Relaxed structures from a DFT study of N on O's site in amorphous InGaZnO4 (cooled at 3 K/ps)

They can include metastable forms and reference structures, such as a clean host or a free molecule. Learned potentials proposed many of the starting structures, and made any amorphous part.

A periodic cell (Ga24In24NO95Zn24, charge -1), relaxed in HSE06:
168
Lattice="12.7568 0 0 0 12.7568 0 0 0 12.7568" pbc="T T T"
O 2.547 8.316 0.127
O 9.587 1.112 0.236
O 12.391 8.227 0.17
O 4.919 3.975 0.367
Ga 8.579 9.02 0.43
O 4.73 10.412 0.352
O 9.877 10.46 0.448
O 1.635 5.347 0.628
O 9.531 7.431 0.639
O 5.286 7.452 0.625
O 5.175 0.783 0.754
Zn 12.505 4.749 0.918
Ga 4.107 8.775 0.974
Zn 5.246 5.674 1.226
In 11.901 10.083 1.178
O 11.802 3.038 1.314
Ga 8.405 4.321 1.331
In 6.211 11.716 1.261
Zn 5.74 2.558 1.425
In 1.178 7.363 1.441
O 2.581 2.38 1.5
Zn 0.373 0.509 1.827
O 7.112 5.512 1.785
O 7.717 9.661 1.946
Zn 8.922 1.225 2.021
O 7.619 2.732 1.966
Zn 2.537 4.291 2.054
O 12.194 6.19 2.213
O 2.066 12.21 2.181
O 11.548 11.942 2.27
O 7.88 12.4 2.426
O 9.728 4.758 2.522
In 10.229 6.866 2.641
O 0.588 9.237 2.588
In 9.366 10.919 2.632
In 3.591 0.837 2.656
O 3.728 9.014 2.838
O 10.651 9.165 2.79
O 4.171 5.259 2.894
O 5.034 12.049 3.032
O 4.981 2.347 3.224
In 11.146 3.222 3.251
O 2.057 6.784 3.252
In 1.936 10.581 3.383
Ga 7.077 6.068 3.537
O 12.649 1.335 3.584
O 1.364 3.865 3.615
Ga 3.871 7.164 3.645
O 5.777 7.366 3.731
Zn 7.26 8.779 3.722
O 9.605 1.925 3.776
O 8.496 7.215 3.75
Zn 7.737 2.802 3.984
Ga 4.789 3.935 4.045
Ga 12.043 9.208 4.044
Zn 4.745 10.318 3.985
Zn 6.713 12.39 4.064
Ga 11.731 12.425 4.149
In 0.503 5.687 4.239
O 6.612 4.418 4.418
Ga 1.268 2.281 4.539
O 6.58 10.451 4.534
O 9.914 11.73 4.486
O 12.052 7.366 4.563
O 0.103 10.935 4.583
O 2.685 1.06 4.66
O 11.637 4.42 4.828
O 7.336 1.175 5.032
O 3.126 10.644 5.096
O 3.657 3.945 5.483
O 3.65 7.154 5.499
In 9.358 0.786 5.686
O 11.096 9.38 5.702
O 11.42 0.526 5.848
Zn 10.323 4.695 6.163
Ga 3.095 5.558 6.229
Ga 11.211 7.604 6.167
O 8.202 9.147 6.247
Zn 9.598 10.544 6.245
O 0.803 2.492 6.325
O 8.74 3.439 6.311
O 9.759 6.538 6.283
In 2.984 12.463 6.276
Zn 6.97 4.395 6.449
O 1.275 5.653 6.454
Zn 6.301 1.103 6.634
O 6.95 6.283 6.595
O 5.21 12.224 6.603
O 1.096 8.875 6.686
In 6.61 10.461 6.699
In 3.127 9.133 6.796
In 12.615 10.494 6.838
O 8.245 12.001 6.79
Zn 5.302 7.16 6.856
Ga 8.289 7.449 6.899
O 5.167 9.034 6.881
Ga 12.699 1.023 7.057
Zn 3.847 2.794 7.077
O 1.007 12.252 7.085
O 5.862 2.954 7.208
Zn 0.704 4.026 7.551
O 4.358 5.577 7.577
O 10.825 10.997 7.8
O 11.767 7.484 7.875
O 3.401 1.081 7.973
O 9.802 1.315 8.017
O 3.177 10.986 8.021
Ga 9.301 3.1 8.058
O 10.788 4.153 8.098
In 0.967 7.139 8.213
O 2.577 3.629 8.407
O 2.923 7.738 8.396
O 6.566 0.895 8.671
O 8.533 7.776 8.701
In 4.821 12.287 8.725
O 12.621 1.599 8.789
In 8.321 12.411 8.834
O 6.807 10.765 8.949
Ga 6.398 2.697 9.063
Ga 3.774 4.882 9.126
Zn 10.357 7.455 9.111
O 0.326 5.094 9.175
O 0.191 10.27 9.243
Ga 1.823 11.127 9.229
O 8.012 3.579 9.276
Ga 10.923 1.284 9.643
In 2.049 1.901 9.591
Ga 11.083 10.585 9.572
Zn 8.166 9.316 9.667
O 5.045 3.728 9.766
Ga 11.43 4.56 9.887
O 9.287 10.87 10.065
O 10.085 5.901 10.299
O 1.634 12.639 10.257
O 9.054 0.823 10.414
O 1.142 7.346 10.429
In 3.252 7.933 10.47
O 11.091 8.792 10.492
O 10.945 2.883 10.607
O 5.16 8.592 10.64
O 2.416 9.969 10.636
O 11.401 12.399 10.587
Zn 8.437 4.974 10.717
O 3.384 5.767 10.654
N 4.776 12.076 10.775
In 6.084 10.414 11.094
O 1.323 3.206 11.178
In 1.373 5.301 11.206
In 0.479 9.137 11.182
O 3.414 1.77 11.33
O 6.382 2.252 11.287
O 6.704 5.526 11.293
Ga 5.615 4.061 11.482
Ga 0.269 12.466 11.49
O 7.651 8.842 11.605
Ga 5.016 0.948 11.673
Zn 8.279 2.08 11.687
Zn 6.255 7.354 11.673
O 12.054 5.297 11.802
Zn 3.42 11.099 11.777
In 10.942 7.068 11.931
In 9.369 12.055 11.898
O 7.331 11.65 12.27
O 8.915 3.855 12.375
O 0.235 10.864 12.35
Ga 2.058 2.193 12.533
Zn 10.765 2.716 12.527
O 0.627 0.969 12.731
